Relaxed surfaces of Cs3Na2CuAs2 (P63/mmc)

Miller indices refer to the conventional cell with roughly a = 5.7 Å, c = 20.9 Å. A slab's termination, or an adsorbate's site, needn't be the most stable one. Unless it was free, the lattice is the bulk crystal's, which may come from another functional.

A (0001) slab (4 As, 6 Cs, 2 Cu and 4 Na atoms), relaxed in r2SCAN+rVV10:
16
Lattice="5.5579 0 0 -2.779 4.8133 0 0 0 34.6263" pbc="T T F"
Cs 0 3.209 8.137
As 2.779 1.604 9.916
Na 0 0 10.265
Cu 2.779 1.604 12.231
Cs 0 3.209 12.244
Na 0 0 14.222
As 2.779 1.604 14.546
Cs 0 3.209 16.276
Cs 2.779 1.604 18.351
As 0 3.209 20.08
Na 0 0 20.404
Cs 2.779 1.604 22.383
Cu 0 3.209 22.395
Na 0 0 24.361
As 0 3.209 24.71
Cs 2.779 1.604 26.49
